Relaxed structures from a DFT study of MoF6 adsorbed on bare α-MoO3(010)

They can include metastable forms and reference structures, such as a clean host or a free molecule. Learned potentials proposed many of the starting structures, and made any amorphous part.

A slab (F6Mo19O54), relaxed in r2SCAN+rVV10 with the first 27 atoms held:
79
Lattice="11.0355 0 0 0 11.7096 0 0 0 27" pbc="T T F"
O 2.753 3.767 5
O 6.432 3.767 5
O 10.111 3.767 5
O 2.753 7.671 5
O 6.432 7.671 5
O 10.111 7.671 5
O 2.753 11.574 5
O 6.432 11.574 5
O 10.111 11.574 5
Mo 2.754 3.602 6.657
Mo 6.432 3.602 6.657
Mo 10.111 3.602 6.657
Mo 2.754 7.505 6.657
Mo 6.432 7.505 6.657
Mo 10.111 7.505 6.657
Mo 2.754 11.409 6.657
Mo 6.432 11.409 6.657
Mo 10.111 11.409 6.657
O 2.754 1.868 6.876
O 6.432 1.868 6.876
O 10.111 1.868 6.876
O 2.754 5.771 6.876
O 6.432 5.771 6.876
O 10.111 5.771 6.876
O 2.754 9.674 6.876
O 6.432 9.674 6.876
O 10.111 9.674 6.876
O 0.914 3.901 7.191
O 4.593 3.901 7.191
O 8.271 3.9 7.192
O 0.917 7.805 7.199
O 4.591 7.805 7.199
O 8.271 7.803 7.187
O 0.917 11.703 7.198
O 4.591 11.703 7.197
O 8.271 11.706 7.19
O 2.754 3.896 9.025
O 6.433 3.896 9.028
O 10.11 3.896 9.028
O 6.436 7.799 9.016
O 10.108 7.799 9.016
O 6.434 11.705 9.022
O 10.109 11.705 9.022
O 2.754 7.807 9.051
O 2.754 11.698 9.063
O 0.917 2.027 9.322
O 4.591 2.027 9.322
O 8.271 2.027 9.342
O 0.915 5.926 9.332
O 4.593 5.926 9.331
O 8.271 5.929 9.339
O 8.271 9.834 9.338
O 0.903 9.833 9.372
O 4.605 9.833 9.372
Mo 0.909 0.296 9.572
Mo 4.599 0.296 9.572
Mo 8.272 0.291 9.563
Mo 0.915 4.193 9.56
Mo 4.593 4.193 9.56
Mo 8.272 4.194 9.565
Mo 0.908 8.095 9.569
Mo 4.6 8.095 9.569
Mo 8.272 8.098 9.559
O 8.272 0.126 11.221
O 0.857 0.173 11.233
O 4.651 0.174 11.233
O 0.916 4.029 11.218
O 4.591 4.029 11.218
O 8.271 4.033 11.223
O 0.859 7.894 11.223
O 4.649 7.894 11.223
O 8.272 7.934 11.217
F 2.754 9.893 11.751
F 2.759 0.011 13.586
F 2.758 8.067 13.587
F 0.932 9.893 13.585
Mo 2.759 9.894 13.598
F 4.586 9.892 13.573
F 2.766 9.895 15.423

A slab (F6Mo19O54), relaxed in r2SCAN+rVV10 with the first 27 atoms held:
79
Lattice="11.0355 0 0 0 11.7096 0 0 0 27" pbc="T T F"
O 2.753 3.767 5
O 6.432 3.767 5
O 10.111 3.767 5
O 2.753 7.671 5
O 6.432 7.671 5
O 10.111 7.671 5
O 2.753 11.574 5
O 6.432 11.574 5
O 10.111 11.574 5
Mo 2.754 3.602 6.657
Mo 6.432 3.602 6.657
Mo 10.111 3.602 6.657
Mo 2.754 7.505 6.657
Mo 6.432 7.505 6.657
Mo 10.111 7.505 6.657
Mo 2.754 11.409 6.657
Mo 6.432 11.409 6.657
Mo 10.111 11.409 6.657
O 2.754 1.868 6.876
O 6.432 1.868 6.876
O 10.111 1.868 6.876
O 2.754 5.771 6.876
O 6.432 5.771 6.876
O 10.111 5.771 6.876
O 2.754 9.674 6.876
O 6.432 9.674 6.876
O 10.111 9.674 6.876
O 0.915 3.9 7.193
O 4.593 3.901 7.191
O 8.272 3.901 7.191
O 0.915 7.803 7.188
O 4.595 7.805 7.199
O 8.269 7.804 7.199
O 0.915 11.707 7.19
O 4.595 11.703 7.197
O 8.269 11.703 7.197
O 2.753 3.896 9.028
O 6.432 3.896 9.025
O 10.112 3.896 9.028
O 2.751 7.799 9.016
O 10.114 7.799 9.016
O 2.752 11.706 9.022
O 10.113 11.706 9.022
O 6.432 7.807 9.051
O 6.432 11.699 9.062
O 0.914 2.027 9.343
O 4.595 2.027 9.321
O 8.269 2.027 9.322
O 0.914 5.929 9.339
O 4.594 5.926 9.331
O 8.271 5.927 9.331
O 0.915 9.834 9.338
O 4.581 9.833 9.372
O 8.283 9.833 9.371
Mo 0.914 0.292 9.563
Mo 4.587 0.297 9.572
Mo 8.277 0.296 9.572
Mo 0.914 4.195 9.565
Mo 4.593 4.193 9.56
Mo 8.271 4.193 9.56
Mo 0.914 8.098 9.56
Mo 4.586 8.095 9.569
Mo 8.278 8.095 9.569
O 0.915 0.126 11.221
O 4.535 0.174 11.233
O 8.328 0.173 11.233
O 0.914 4.034 11.223
O 4.595 4.029 11.218
O 8.27 4.029 11.218
O 0.915 7.934 11.217
O 4.537 7.893 11.223
O 8.327 7.895 11.223
F 6.431 9.893 11.751
F 6.42 0.01 13.587
F 6.421 8.067 13.586
F 4.593 9.892 13.566
Mo 6.419 9.893 13.598
F 8.246 9.893 13.591
F 6.405 9.893 15.422
